Relaxed structures: Sr6AgPt

The Ag and Pt atoms of Sr6AgPt were arranged in different patterns on the sites that they share. All patterns used one cell of 24 atoms with 6 of these sites, and the atoms and the lattice relaxed.

Sr6AgPt (P3), relaxed in PBEsol (VASP):
{"group": "P3", "cell": {"a": 7.438, "c": 21.466}, "sites": [["Ag", "1b", "1/3", "2/3", 0.8331], ["Ag", "1c", "2/3", "1/3", 0.0071], ["Ag", "1c", "2/3", "1/3", 0.501], ["Pt", "1a", 0, 0, 0.173], ["Pt", "1a", 0, 0, 0.6676], ["Pt", "1b", "1/3", "2/3", 0.334], ["Sr", "3d", 0, 0.331, 0.9202], ["Sr", "3d", 0.0031, 0.324, 0.587], ["Sr", "3d", 0.0041, 0.6821, 0.0917], ["Sr", "3d", 0.0105, 0.3334, 0.2535], ["Sr", "3d", 0.0139, 0.6691, 0.4151], ["Sr", "3d", 0.3239, 0.3191, 0.7486]]}

Sr6AgPt (P-3), relaxed in PBEsol (VASP):
{"group": "P-3", "cell": {"a": 7.435, "c": 21.465}, "sites": [["Ag", "1a", 0, 0, 0], ["Ag", "2d", "1/3", "2/3", 0.8271], ["Pt", "1b", 0, 0, 0.5], ["Pt", "2d", "1/3", "2/3", 0.3388], ["Sr", "6g", 0.0027, 0.6652, 0.0857], ["Sr", "6g", 0.0111, 0.679, 0.4192], ["Sr", "6g", 0.0158, 0.3449, 0.2573]]}
